Relaxed surfaces of BaSc3Ru2Ge (P4/nmm)

Miller indices refer to the conventional cell with roughly a = 4.6 Å, c = 14.3 Å. A slab's termination, or an adsorbate's site, needn't be the most stable one. Unless it was free, the lattice is the bulk crystal's, which may come from another functional.

A (001) slab (2 Ba, 2 Ge, 4 Ru and 6 Sc atoms), relaxed in r2SCAN:
14
Lattice="4.614 0 0 0 4.614 0 0 0 27.7283" pbc="T T F"
Ba 1.154 1.154 7.889
Ge 3.461 3.461 9.09
Sc 3.461 1.154 10.784
Sc 1.154 3.461 10.784
Ru 1.154 1.154 12.25
Ru 3.461 3.461 12.247
Sc 3.461 1.154 13.864
Sc 1.154 3.461 13.864
Ru 1.154 1.154 15.482
Ru 3.461 3.461 15.478
Sc 3.461 1.154 16.945
Sc 1.154 3.461 16.945
Ge 1.154 1.154 18.638
Ba 3.461 3.461 19.839

A (001) slab with Ba2Ru4Sc6 beyond the crystal's formula (8 Ba, 6 Ge, 16 Ru and 24 Sc atoms), relaxed in r2SCAN:
54
Lattice="4.614 0 0 0 9.228 0 0 0 42.064" pbc="T T F"
Ba 1.154 3.271 7.77
Ba 1.154 8.263 7.77
Ge 3.461 1.152 9.02
Sc 1.154 1.153 10.794
Sc 3.461 3.469 10.828
Sc 3.461 8.063 10.828
Sc 1.154 5.767 10.871
Ru 3.461 1.152 12.226
Ru 1.154 3.469 12.245
Ru 1.154 8.065 12.245
Ru 3.461 5.766 12.278
Sc 1.154 1.152 13.87
Sc 3.461 3.451 13.883
Sc 1.154 5.767 13.901
Sc 3.461 8.082 13.883
Ru 3.461 1.152 15.498
Ru 1.154 3.459 15.5
Ru 3.461 5.767 15.524
Ru 1.154 8.075 15.5
Sc 1.154 1.153 16.949
Sc 3.461 3.454 16.955
Sc 1.154 5.767 16.964
Sc 3.461 8.08 16.955
Ge 1.154 3.461 18.664
Ge 1.154 8.073 18.665
Ba 3.461 1.155 19.85
Ba 3.461 5.764 19.856
Ba 1.154 3.464 22.208
Ba 1.154 8.073 22.214
Ge 3.461 1.155 23.399
Ge 3.461 5.767 23.4
Sc 1.154 1.148 25.109
Sc 3.461 3.461 25.1
Sc 1.154 5.775 25.109
Sc 3.461 8.075 25.115
Ru 1.154 3.461 26.54
Ru 3.461 1.153 26.564
Ru 3.461 5.769 26.564
Ru 1.154 8.076 26.566
Sc 1.154 1.146 28.181
Sc 3.461 3.461 28.163
Sc 1.154 5.777 28.181
Sc 3.461 8.076 28.194
Ru 3.461 1.163 29.819
Ru 1.154 3.462 29.786
Ru 3.461 5.759 29.819
Ru 1.154 8.076 29.838
Sc 1.154 1.165 31.236
Sc 3.461 3.461 31.193
Sc 1.154 5.759 31.236
Sc 3.461 8.075 31.27
Ge 1.154 8.076 33.044
Ba 3.461 0.965 34.294
Ba 3.461 5.957 34.294

A (001) slab with Ba2 beyond the crystal's formula (6 Ba, 4 Ge, 8 Ru and 12 Sc atoms), relaxed in r2SCAN:
30
Lattice="4.614 0 0 0 9.228 0 0 0 32.5431" pbc="T T F"
Ba 3.461 1.163 8.119
Ba 1.154 3.633 10.31
Ba 1.154 7.894 10.312
Ge 3.461 1.149 11.392
Ge 3.461 5.766 11.591
Sc 1.154 1.145 13.15
Sc 3.461 3.439 13.19
Sc 1.154 5.77 13.242
Sc 3.461 8.09 13.202
Ru 3.461 1.151 14.642
Ru 1.154 3.445 14.648
Ru 3.461 5.766 14.665
Ru 1.154 8.087 14.661
Sc 1.154 1.149 16.255
Sc 3.461 3.455 16.255
Sc 1.154 5.773 16.288
Sc 3.461 8.079 16.288
Ru 3.461 1.141 17.882
Ru 1.154 3.462 17.878
Ru 3.461 5.783 17.895
Ru 1.154 8.077 17.902
Sc 1.154 1.138 19.342
Sc 3.461 3.458 19.301
Sc 1.154 5.789 19.353
Sc 3.461 8.083 19.393
Ge 1.154 3.462 20.952
Ge 1.154 8.079 21.151
Ba 3.461 1.334 22.231
Ba 3.461 5.595 22.233
Ba 1.154 8.065 24.424
